Relaxed structures from a DFT study of Co(EtCp)2 adsorbed on Al/Co-terminated CoAl(110) precovered with 1.9 CH3CH(CH2)CH3 per nm²

They can include metastable forms and reference structures, such as a clean host or a free molecule. Learned potentials proposed many of the starting structures, and made any amorphous part.

A slab (Al56C12Co56H27), relaxed in rev-vdW-DF2 with the first 56 atoms held:
151
Lattice="13.9062 0 0 -4.6354 11.472 0 0 0 25" pbc="T T F"
Al 0 0 6
Al 6.953 0 6
Co 4.635 0.819 6
Co 11.589 0.819 6
Al 2.318 1.639 6
Al 9.271 1.639 6
Co 0 2.458 6
Co 6.953 2.458 6
Al 4.635 3.278 6
Al 11.589 3.278 6
Co 2.318 4.097 6
Co 9.271 4.097 6
Al 0 4.917 6
Al 6.953 4.917 6
Co -2.318 5.736 6
Co 4.635 5.736 6
Al 2.318 6.555 6
Al 9.271 6.555 6
Co 0 7.375 6
Co 6.953 7.375 6
Al -2.318 8.194 6
Al 4.635 8.194 6
Co 2.318 9.014 6
Co 9.271 9.014 6
Al 0 9.833 6
Al 6.953 9.833 6
Co -2.318 10.653 6
Co 4.635 10.653 6
Al 3.477 0 8.007
Al 10.43 0 8.007
Co 1.159 0.819 8.007
Co 8.112 0.819 8.007
Al 5.794 1.639 8.007
Al 12.747 1.639 8.007
Co 3.477 2.458 8.007
Co 10.43 2.458 8.007
Al 1.159 3.278 8.007
Al 8.112 3.278 8.007
Co -1.159 4.097 8.007
Co 5.794 4.097 8.007
Al 3.477 4.917 8.007
Al 10.43 4.917 8.007
Co 1.159 5.736 8.007
Co 8.112 5.736 8.007
Al -1.159 6.555 8.007
Al 5.794 6.555 8.007
Co 3.477 7.375 8.007
Co 10.43 7.375 8.007
Al 1.159 8.194 8.007
Al 8.112 8.194 8.007
Co -1.159 9.014 8.007
Co 5.794 9.014 8.007
Al -3.477 9.833 8.007
Al 3.477 9.833 8.007
Co 1.159 10.653 8.007
Co 8.112 10.653 8.007
Al 6.951 0.004 10.01
Al 13.904 0.003 10.023
Co 4.635 0.812 9.993
Co 11.59 0.822 9.988
Al 2.311 1.638 9.999
Al 9.272 1.626 10.034
Co -0.004 2.466 9.993
Co 6.972 2.463 10.002
Al 4.641 3.285 10.023
Al 11.591 3.281 10.004
Co 2.316 4.104 10.001
Co 9.267 4.097 10
Al 0.004 4.924 10.044
Al 6.958 4.924 10.01
Co 4.628 5.725 10.003
Co 11.586 5.738 9.993
Al 2.309 6.554 10.009
Al 9.265 6.551 10.043
Co -0.006 7.369 9.994
Co 6.965 7.374 9.991
Al -2.325 8.195 10.007
Al 4.626 8.192 10.022
Co 2.324 9.016 10.002
Co 9.269 9.014 9.996
Al 6.956 9.839 9.998
Al -0.004 9.851 10.034
Co -2.322 10.654 9.996
Co 4.628 10.651 10
Co 1.171 0.843 11.941
Co 3.42 2.451 11.922
Co 10.457 2.486 11.929
Co 10.441 7.397 11.948
Co -1.212 9.015 11.941
Co 5.819 9.065 11.922
Co 8.085 10.646 11.941
Co 8.023 0.802 12.015
Al 5.726 1.746 12.008
Co -1.183 4.087 11.95
Co 5.85 4.198 12.012
Co 8.027 5.717 12.033
Co 1.206 5.812 12.034
Al 5.725 6.662 12.008
Co 3.363 7.357 12.01
Al 1.082 8.297 12.015
Co 1.212 10.752 12.032
Al 10.418 0.035 12.098
Al 12.757 1.624 12.131
Al 8.148 3.248 12.089
Al 1.133 3.302 12.111
Al 3.495 4.876 12.089
Al 10.415 4.941 12.105
Al -1.158 6.547 12.119
Al 8.117 8.192 12.127
Al 3.5 9.799 12.087
Al -3.507 9.865 12.138
Al -1.161 11.467 12.129
C 7.25 4.531 13.665
C 2.581 6.15 13.665
C 2.612 11.082 13.667
H 7.631 0.674 13.827
H 6.122 4.549 13.832
H 2.946 7.217 13.831
H 7.532 5.604 13.892
H 1.477 6.246 13.895
H 1.515 11.194 13.91
H 3.832 9.345 14.347
H 8.509 2.831 14.363
H 3.774 4.401 14.362
C 7.873 3.642 14.79
C 3.21 5.264 14.791
C 3.244 10.187 14.784
H 6.105 2.362 14.961
H 4.997 6.515 14.982
H 1.443 8.969 15.024
H 5.018 11.443 15.009
H 1.405 4.067 15.064
H 9.591 4.957 15.083
C 6.77 2.964 15.604
C 4.204 6.082 15.616
C 2.139 9.565 15.637
C 4.231 10.989 15.633
C 8.795 4.48 15.677
C 2.112 4.66 15.665
H 6.148 3.72 16.109
H 3.689 6.916 16.118
H 1.548 10.354 16.132
H 8.347 0.327 16.169
H 8.225 5.277 16.181
H 1.541 5.456 16.171
H 7.197 2.304 16.374
H 9.272 3.854 16.445
H 2.543 4 16.433
H 4.68 5.461 16.39
H 2.56 8.914 16.417
H 4.721 10.341 16.376

A slab (Al56C12Co56H27), relaxed in rev-vdW-DF2 with the first 56 atoms held:
151
Lattice="13.9062 0 0 -4.6354 11.472 0 0 0 25" pbc="T T F"
Al 0 0 6
Al 6.953 0 6
Co 4.635 0.819 6
Co 11.589 0.819 6
Al 2.318 1.639 6
Al 9.271 1.639 6
Co 0 2.458 6
Co 6.953 2.458 6
Al 4.635 3.278 6
Al 11.589 3.278 6
Co 2.318 4.097 6
Co 9.271 4.097 6
Al 0 4.917 6
Al 6.953 4.917 6
Co -2.318 5.736 6
Co 4.635 5.736 6
Al 2.318 6.555 6
Al 9.271 6.555 6
Co 0 7.375 6
Co 6.953 7.375 6
Al -2.318 8.194 6
Al 4.635 8.194 6
Co 2.318 9.014 6
Co 9.271 9.014 6
Al 0 9.833 6
Al 6.953 9.833 6
Co -2.318 10.653 6
Co 4.635 10.653 6
Al 3.477 0 8.007
Al 10.43 0 8.007
Co 1.159 0.819 8.007
Co 8.112 0.819 8.007
Al 5.794 1.639 8.007
Al 12.747 1.639 8.007
Co 3.477 2.458 8.007
Co 10.43 2.458 8.007
Al 1.159 3.278 8.007
Al 8.112 3.278 8.007
Co -1.159 4.097 8.007
Co 5.794 4.097 8.007
Al 3.477 4.917 8.007
Al 10.43 4.917 8.007
Co 1.159 5.736 8.007
Co 8.112 5.736 8.007
Al -1.159 6.555 8.007
Al 5.794 6.555 8.007
Co 3.477 7.375 8.007
Co 10.43 7.375 8.007
Al 1.159 8.194 8.007
Al 8.112 8.194 8.007
Co -1.159 9.014 8.007
Co 5.794 9.014 8.007
Al -3.477 9.833 8.007
Al 3.477 9.833 8.007
Co 1.159 10.653 8.007
Co 8.112 10.653 8.007
Al 0.004 0.007 10.044
Al 6.958 0.007 10.01
Co 4.628 0.808 10.003
Co 11.586 0.821 9.993
Al 2.308 1.638 10.009
Al 9.265 1.634 10.043
Co -0.006 2.453 9.994
Co 6.965 2.457 9.991
Al 4.626 3.276 10.023
Al 11.581 3.279 10.007
Co 2.324 4.1 10.003
Co 9.269 4.097 9.996
Al -0.004 4.934 10.033
Al 6.956 4.922 9.998
Co 4.628 5.734 10
Co 11.584 5.738 9.996
Al 2.316 6.559 10.01
Al 9.268 6.559 10.023
Co 0 7.368 9.993
Co 6.954 7.378 9.988
Al -2.324 8.193 9.999
Al 4.637 8.182 10.034
Co 2.336 9.019 10.002
Co 9.267 9.021 9.993
Al 0.005 9.841 10.023
Al 6.956 9.837 10.004
Co -2.32 10.66 10.001
Co 4.632 10.652 10
Co 10.441 2.48 11.948
Co -1.212 4.098 11.941
Co 5.819 4.149 11.922
Co 8.085 5.729 11.941
Co 10.442 7.398 11.941
Co -1.216 9.006 11.922
Co 5.822 9.041 11.929
Co 8.027 0.8 12.033
Co 1.207 0.896 12.034
Al 5.725 1.745 12.008
Co 3.363 2.44 12.01
Al 1.082 3.381 12.014
Co 1.212 5.835 12.031
Co 3.388 7.357 12.015
Al 1.09 8.301 12.008
Co 8.088 10.643 11.95
Co 1.214 10.754 12.013
Al 10.415 0.024 12.105
Al 12.749 1.63 12.119
Al 8.117 3.276 12.128
Al 3.5 4.883 12.087
Al 10.399 4.948 12.138
Al -1.161 6.55 12.129
Al 5.782 6.59 12.098
Al 8.121 8.18 12.131
Al 3.513 9.803 12.088
Al -3.502 9.857 12.111
Al -1.141 11.431 12.089
C 2.583 1.234 13.665
C 2.61 6.164 13.667
C 2.615 11.086 13.665
H 2.947 2.302 13.828
H 2.993 7.227 13.83
H 1.487 11.101 13.832
H 7.531 0.686 13.896
H 1.479 1.33 13.898
H 1.512 6.276 13.906
H 3.822 4.422 14.348
H 3.869 9.379 14.357
H -0.851 10.963 14.36
C 3.216 0.35 14.789
C 3.237 5.267 14.785
C 3.24 10.194 14.788
H 4.997 1.61 14.981
H 1.429 4.057 15.022
H 5.017 6.512 15.011
H 1.467 8.923 14.969
H 9.601 0.028 15.071
H -3.218 10.616 15.062
C 4.207 1.172 15.615
C 2.128 4.65 15.637
C 4.227 6.064 15.635
C 2.138 9.522 15.607
C 4.171 11.026 15.669
C -2.514 11.212 15.664
H 3.687 2.003 16.119
H 1.54 5.442 16.131
H 1.522 10.281 16.116
H 8.244 0.355 16.177
H 1.546 0.532 16.171
H 3.711 6.877 16.169
H 4.686 0.553 16.388
H 2.545 3.996 16.418
H 4.712 5.414 16.379
H 2.566 8.86 16.376
H 4.65 10.397 16.434
H -2.079 10.552 16.43

A slab (Al56C12Co56H27), relaxed in rev-vdW-DF2 with the first 56 atoms held:
151
Lattice="13.9062 0 0 -4.6354 11.472 0 0 0 25" pbc="T T F"
Al 0 0 6
Al 6.953 0 6
Co 4.635 0.819 6
Co 11.589 0.819 6
Al 2.318 1.639 6
Al 9.271 1.639 6
Co 0 2.458 6
Co 6.953 2.458 6
Al 4.635 3.278 6
Al 11.589 3.278 6
Co 2.318 4.097 6
Co 9.271 4.097 6
Al 0 4.917 6
Al 6.953 4.917 6
Co -2.318 5.736 6
Co 4.635 5.736 6
Al 2.318 6.555 6
Al 9.271 6.555 6
Co 0 7.375 6
Co 6.953 7.375 6
Al -2.318 8.194 6
Al 4.635 8.194 6
Co 2.318 9.014 6
Co 9.271 9.014 6
Al 0 9.833 6
Al 6.953 9.833 6
Co -2.318 10.653 6
Co 4.635 10.653 6
Al 3.477 0 8.007
Al 10.43 0 8.007
Co 1.159 0.819 8.007
Co 8.112 0.819 8.007
Al 5.794 1.639 8.007
Al 12.747 1.639 8.007
Co 3.477 2.458 8.007
Co 10.43 2.458 8.007
Al 1.159 3.278 8.007
Al 8.112 3.278 8.007
Co -1.159 4.097 8.007
Co 5.794 4.097 8.007
Al 3.477 4.917 8.007
Al 10.43 4.917 8.007
Co 1.159 5.736 8.007
Co 8.112 5.736 8.007
Al -1.159 6.555 8.007
Al 5.794 6.555 8.007
Co 3.477 7.375 8.007
Co 10.43 7.375 8.007
Al 1.159 8.194 8.007
Al 8.112 8.194 8.007
Co -1.159 9.014 8.007
Co 5.794 9.014 8.007
Al -3.477 9.833 8.007
Al 3.477 9.833 8.007
Co 1.159 10.653 8.007
Co 8.112 10.653 8.007
Al 0.006 0.008 10.045
Al 6.954 0.005 9.994
Co 4.623 0.827 10.003
Co 11.597 0.819 9.992
Al 2.314 1.64 10.016
Al 9.279 1.634 10.01
Co 0 2.454 9.999
Co 6.956 2.472 9.997
Al 11.591 3.281 9.998
Co 2.332 4.1 10.009
Co 9.264 4.1 9.995
Al -0.001 4.932 10.034
Al 6.952 4.921 10.014
Co 4.631 5.724 10.004
Co 11.58 5.738 9.994
Al 9.257 6.549 10.043
Al 2.316 6.561 10.012
Co -0.002 7.363 9.992
Co 6.958 7.375 9.993
Al -2.33 8.19 9.996
Al 4.622 8.202 10.032
Co 2.328 9.012 9.993
Co 9.263 9.014 9.99
Al -0.005 9.839 10.002
Al 6.953 9.839 10.006
Co -2.323 10.66 9.999
Co 4.638 10.653 9.992
Al 4.642 3.273 10.064
Co 8.086 0.817 11.919
Co 10.456 2.488 11.918
Co -1.207 4.098 11.942
Co 10.434 7.395 11.945
Co -1.223 9.011 11.91
Co 5.808 9.062 11.94
Co 8.081 10.646 11.949
Co 1.171 10.706 11.919
Co 1.209 0.895 12.035
Co 3.375 2.45 12.025
Al 1.091 3.378 12.028
Co 5.854 4.182 12.031
Co 8.016 5.703 12.038
Co 1.204 5.839 12.03
Al 5.723 6.653 12.015
Co 3.371 7.371 12.027
Al 1.074 8.312 12.027
Al 10.409 0.041 12.128
Al 12.75 1.632 12.13
Al 5.783 1.669 12.076
Al 8.154 3.244 12.087
Al 3.504 4.893 12.093
Al 10.402 4.943 12.107
Al -1.162 6.554 12.117
Al 8.11 8.184 12.122
Al 3.475 9.845 12.123
Al -3.512 9.859 12.088
Al -1.14 11.427 12.102
C 2.633 1.184 13.687
C 7.261 4.533 13.684
C 2.591 6.19 13.66
H 3.031 2.268 13.769
H 6.124 4.461 13.832
H 1.457 6.215 13.819
H 2.872 7.27 13.869
H 1.554 1.315 13.976
H 7.464 5.596 13.979
H 8.558 2.813 14.264
H 3.706 4.439 14.454
H -2.076 9.872 14.514
H 4.331 0.116 14.589
C 7.94 3.613 14.748
C 3.184 5.346 14.835
C 3.306 0.428 14.882
H 5.021 6.529 14.946
H 6.236 2.271 14.952
H 9.66 4.936 14.993
H 1.335 4.238 15.191
C -2.106 10.651 15.294
H -3.163 10.893 15.494
C 6.896 2.883 15.589
C 8.904 4.425 15.611
C 4.218 6.163 15.608
C 2.057 4.859 15.747
H 3.986 2.297 15.8
C 3.435 1.385 16.073
H 6.269 3.603 16.14
H 3.745 7.046 16.069
H 8.356 5.196 16.177
H 1.507 5.717 16.166
H -1.672 10.218 16.208
H 7.376 2.212 16.317
H 9.431 3.775 16.325
H 2.436 1.682 16.433
H 4.677 5.562 16.408
H 2.453 4.262 16.582
H 3.97 0.901 16.906

A slab (Al56C26Co57H45, net moment 1.2 μB), relaxed in rev-vdW-DF2 with the first 56 atoms held:
184
Lattice="13.9062 0 0 -4.6354 11.472 0 0 0 27.5" pbc="T T F"
Al 0 0 6
Al 6.953 0 6
Co 4.635 0.819 6
Co 11.589 0.819 6
Al 2.318 1.639 6
Al 9.271 1.639 6
Co 0 2.458 6
Co 6.953 2.458 6
Al 4.635 3.278 6
Al 11.589 3.278 6
Co 2.318 4.097 6
Co 9.271 4.097 6
Al 0 4.917 6
Al 6.953 4.917 6
Co -2.318 5.736 6
Co 4.635 5.736 6
Al 2.318 6.555 6
Al 9.271 6.555 6
Co 0 7.375 6
Co 6.953 7.375 6
Al -2.318 8.194 6
Al 4.635 8.194 6
Co 2.318 9.014 6
Co 9.271 9.014 6
Al 0 9.833 6
Al 6.953 9.833 6
Co -2.318 10.653 6
Co 4.635 10.653 6
Al 3.477 0 8.007
Al 10.43 0 8.007
Co 1.159 0.819 8.007
Co 8.112 0.819 8.007
Al 5.794 1.639 8.007
Al 12.747 1.639 8.007
Co 3.477 2.458 8.007
Co 10.43 2.458 8.007
Al 1.159 3.278 8.007
Al 8.112 3.278 8.007
Co -1.159 4.097 8.007
Co 5.794 4.097 8.007
Al 3.477 4.917 8.007
Al 10.43 4.917 8.007
Co 1.159 5.736 8.007
Co 8.112 5.736 8.007
Al -1.159 6.555 8.007
Al 5.794 6.555 8.007
Co 3.477 7.375 8.007
Co 10.43 7.375 8.007
Al 1.159 8.194 8.007
Al 8.112 8.194 8.007
Co -1.159 9.014 8.007
Co 5.794 9.014 8.007
Al -3.477 9.833 8.007
Al 3.477 9.833 8.007
Co 1.159 10.653 8.007
Co 8.112 10.653 8.007
Co 4.635 0.823 10
Co 11.582 0.834 9.998
Al 2.34 1.643 10.029
Co -0.005 2.471 9.993
Co 6.963 2.459 9.99
Al 4.648 3.261 10.022
Al 11.588 3.277 10.042
Co 2.317 4.088 10.005
Co 9.275 4.09 10
Al 6.942 4.906 10.029
Co 4.638 5.736 9.999
Co 11.586 5.729 9.998
Al 2.312 6.564 10.004
Al 9.263 6.572 10.026
Co 0.002 7.379 9.997
Co 6.948 7.368 9.989
Al -2.319 8.198 10.004
Al 4.626 8.194 10.037
Co 2.314 9.006 10.002
Co 9.278 9.009 9.996
Al -0.011 9.823 10.025
Al 6.951 9.823 10
Co -2.318 10.65 9.987
Co 4.645 10.65 9.991
Al -4.629 11.465 9.992
Al 2.333 11.46 10
Al 9.291 1.642 10.051
Al 0.004 4.907 10.057
Co 1.189 0.815 11.914
Co 8.138 0.777 11.946
Co 8.082 5.726 11.948
Co 1.186 10.634 11.926
Co 8.106 10.617 11.913
Al 12.81 1.535 12
Al 5.873 1.553 12.04
Al 1.158 3.269 12.045
Co 5.781 4.001 12.045
Al 3.503 4.89 11.959
Al 10.382 4.998 12.003
Co 1.255 5.755 12.024
Al -1.094 6.481 11.991
Co 3.432 7.309 12.019
Co 10.511 7.409 12.012
Co -1.218 8.927 12.016
Co 5.814 9.012 11.95
Al -1.139 11.405 12.036
Co 3.558 2.465 12.134
Co 10.498 2.518 12.14
Al 8.118 3.247 12.061
Co -1.211 4.042 12.115
Al 5.788 6.566 12.079
Al 1.131 8.219 12.093
Al 8.122 8.181 12.1
Al 3.491 9.813 12.111
Al -3.5 9.874 12.091
Al 5.811 11.451 12.092
C 4.354 3.805 13.706
C 2.088 6.958 13.69
C -2.636 8.582 13.688
H 3.332 1.807 13.802
C 11.83 2.76 13.848
H 3.222 6.928 13.827
H -2.992 7.503 13.81
H 5.471 3.929 13.9
H 1.793 5.888 13.91
H -1.542 8.5 13.939
H 12.399 1.852 14.131
H 3.914 4.732 14.136
C -1.47 4.078 14.245
C 10.386 2.84 14.269
H 0.996 8.751 14.424
H -4.086 10.112 14.394
H 9.764 1.974 14.492
C 3.788 2.614 14.502
H -0.416 4.214 14.481
H 8.397 5.192 14.458
H 5.697 1.552 14.721
H 1.847 3.572 14.796
C 1.515 7.853 14.834
C -3.321 9.419 14.816
H -1.776 10.948 14.837
C 10.164 4.134 14.908
C 11.401 4.862 14.885
H -0.319 6.699 14.983
H 3.377 8.952 15.127
H 7.651 2.896 15.162
H 9.085 7.897 15.241
C 4.835 1.87 15.33
H 11.523 5.879 15.256
H 6.046 11.419 15.304
C 2.61 3.032 15.382
C 8.855 4.699 15.351
C -2.295 10.282 15.545
C 0.482 7.071 15.642
H 6.927 9.923 15.617
H 13.185 0.311 15.697
C 2.645 8.38 15.72
H 4.403 0.966 15.785
H 2.134 2.145 15.829
C 9.841 8.492 15.778
C 7.87 3.679 15.905
Co 11.555 3.243 16.022
H -1.531 9.655 16.036
H 5.205 2.521 16.137
H 9.04 5.507 16.078
H 0.951 6.197 16.129
C 6.618 10.875 16.072
H 2.956 3.693 16.196
H 6.919 4.168 16.159
H 3.18 7.543 16.202
H 10.546 7.796 16.266
H -2.778 10.905 16.315
H 0.024 7.698 16.424
C 12.47 0.203 16.534
H 2.251 9.041 16.508
H 9.331 9.064 16.569
H 8.257 3.187 16.811
H 5.938 10.651 16.908
H 0.25 2.589 16.973
C 12.16 1.561 17.093
C -0.798 2.629 17.264
H 8.377 11.104 17.311
H 9.962 1.477 17.558
C 10.894 2.037 17.567
C -1.473 3.758 17.805
C 11.053 3.397 17.982
H -1.032 4.729 18.02
H 10.268 4.048 18.362

A slab (Al56C26Co57H45), relaxed in rev-vdW-DF2 with the first 56 atoms held:
184
Lattice="13.9062 0 0 -4.6354 11.472 0 0 0 27.5" pbc="T T F"
Al 0 0 6
Al 6.953 0 6
Co 4.635 0.819 6
Co 11.589 0.819 6
Al 2.318 1.639 6
Al 9.271 1.639 6
Co 0 2.458 6
Co 6.953 2.458 6
Al 4.635 3.278 6
Al 11.589 3.278 6
Co 2.318 4.097 6
Co 9.271 4.097 6
Al 0 4.917 6
Al 6.953 4.917 6
Co -2.318 5.736 6
Co 4.635 5.736 6
Al 2.318 6.555 6
Al 9.271 6.555 6
Co 0 7.375 6
Co 6.953 7.375 6
Al -2.318 8.194 6
Al 4.635 8.194 6
Co 2.318 9.014 6
Co 9.271 9.014 6
Al 0 9.833 6
Al 6.953 9.833 6
Co -2.318 10.653 6
Co 4.635 10.653 6
Al 3.477 0 8.007
Al 10.43 0 8.007
Co 1.159 0.819 8.007
Co 8.112 0.819 8.007
Al 5.794 1.639 8.007
Al 12.747 1.639 8.007
Co 3.477 2.458 8.007
Co 10.43 2.458 8.007
Al 1.159 3.278 8.007
Al 8.112 3.278 8.007
Co -1.159 4.097 8.007
Co 5.794 4.097 8.007
Al 3.477 4.917 8.007
Al 10.43 4.917 8.007
Co 1.159 5.736 8.007
Co 8.112 5.736 8.007
Al -1.159 6.555 8.007
Al 5.794 6.555 8.007
Co 3.477 7.375 8.007
Co 10.43 7.375 8.007
Al 1.159 8.194 8.007
Al 8.112 8.194 8.007
Co -1.159 9.014 8.007
Co 5.794 9.014 8.007
Al -3.477 9.833 8.007
Al 3.477 9.833 8.007
Co 1.159 10.653 8.007
Co 8.112 10.653 8.007
Al 6.961 0.005 10.008
Co 4.635 0.809 10.002
Co 11.575 0.838 10.001
Al 2.314 1.637 10.006
Co -0.016 2.465 10.001
Co 6.967 2.451 9.984
Al 4.626 3.275 10.021
Al 11.577 3.284 10.045
Co 2.32 4.101 9.997
Co 9.274 4.091 9.999
Al 6.946 4.922 9.988
Co -2.314 5.73 10
Co 4.623 5.733 9.997
Al 2.314 6.558 10.008
Al 9.257 6.576 10.011
Co 0.001 7.366 9.989
Co 6.947 7.379 9.987
Al -2.323 8.202 9.991
Al 4.634 8.183 10.034
Co 2.335 9.017 10.002
Co 9.265 9.023 9.989
Al 0.007 9.842 10.025
Al 6.953 9.834 9.998
Co -2.313 10.662 10.002
Co 4.632 10.659 9.998
Al -4.622 11.465 10.032
Al 9.274 1.641 10.082
Al -0.013 4.932 10.064
Co 5.813 4.152 11.92
Co 8.058 5.732 11.927
Co 10.447 7.429 11.927
Co -1.224 9.014 11.925
Co 5.825 9.036 11.931
Co 8.076 10.623 11.942
Co 8.021 0.792 12.037
Co 1.215 0.902 12.028
Al 12.792 1.554 11.998
Al 5.727 1.746 12.011
Co 3.372 2.442 12.007
Al 1.105 3.374 11.989
Al 10.357 5.032 12.013
Co 1.212 5.838 12.034
Co 3.38 7.358 12.012
Al 1.084 8.304 12.011
Co 1.216 10.757 12.012
Al 10.417 0.001 12.084
Co 10.476 2.53 12.15
Al 8.093 3.273 12.061
Co -1.246 4.074 12.117
Al 3.499 4.883 12.079
Al -1.159 6.578 12.091
Al 5.771 6.593 12.096
Al 8.121 8.176 12.14
Al 3.513 9.797 12.082
Al -3.508 9.868 12.115
Al -1.134 11.436 12.088
C 2.606 1.233 13.679
C 2.638 6.159 13.678
C 2.613 11.048 13.685
H 2.948 2.303 13.848
H 3.004 7.229 13.825
H 1.485 11.085 13.84
H 7.543 0.643 13.916
H 1.492 1.311 13.882
C 11.844 2.842 13.862
H 1.539 6.263 13.922
H 12.457 1.973 14.16
C -1.549 4.209 14.228
C 10.394 2.839 14.274
H 3.926 4.48 14.378
H 8.277 5.111 14.438
H 3.779 9.284 14.383
H -0.853 10.955 14.4
H 9.843 1.937 14.532
H -0.509 4.432 14.458
C 3.228 0.357 14.815
C 11.261 4.945 14.829
C 3.291 5.291 14.803
C 3.204 10.137 14.811
C 10.083 4.126 14.888
H 5.023 1.595 14.983
H 1.587 3.945 15.011
H 1.366 8.972 15.024
H 7.606 2.768 15.052
H 11.298 5.99 15.132
H 4.995 6.628 15.069
H -3.227 10.66 15.108
H 5.038 11.281 15.063
C 8.738 4.611 15.324
C 4.229 1.18 15.627
C 2.201 4.617 15.634
C 4.217 6.138 15.677
C 2.076 9.536 15.653
C 4.195 10.916 15.674
C -2.509 11.248 15.702
C 7.78 3.535 15.825
Co 11.548 3.363 16.015
H 8.336 0.311 16.146
H 3.722 2.028 16.116
H 6.8 3.977 16.06
H 1.533 5.379 16.072
H 8.871 5.408 16.076
H 1.569 0.586 16.205
H 3.647 6.925 16.199
H 1.51 10.332 16.162
H 4.703 0.568 16.411
H 4.718 5.515 16.436
H 2.475 8.854 16.421
H 2.634 4.023 16.455
H -0.828 6.434 16.479
H 4.613 10.276 16.468
H -2.084 10.589 16.476
H 12.226 0.705 16.708
H 8.16 3.034 16.728
H 0.242 2.598 16.952
C 12.091 1.702 17.126
C -0.8 2.705 17.25
H 9.907 1.744 17.637
C 10.866 2.253 17.607
C -1.073 6.436 17.552
H -2.156 6.602 17.65
C -1.381 3.889 17.794
C 11.123 3.611 17.986
H 0.435 4.965 18.043
H -0.557 7.291 18.012
C -0.64 5.126 18.217
H 10.387 4.312 18.374
H -0.758 5.224 19.311
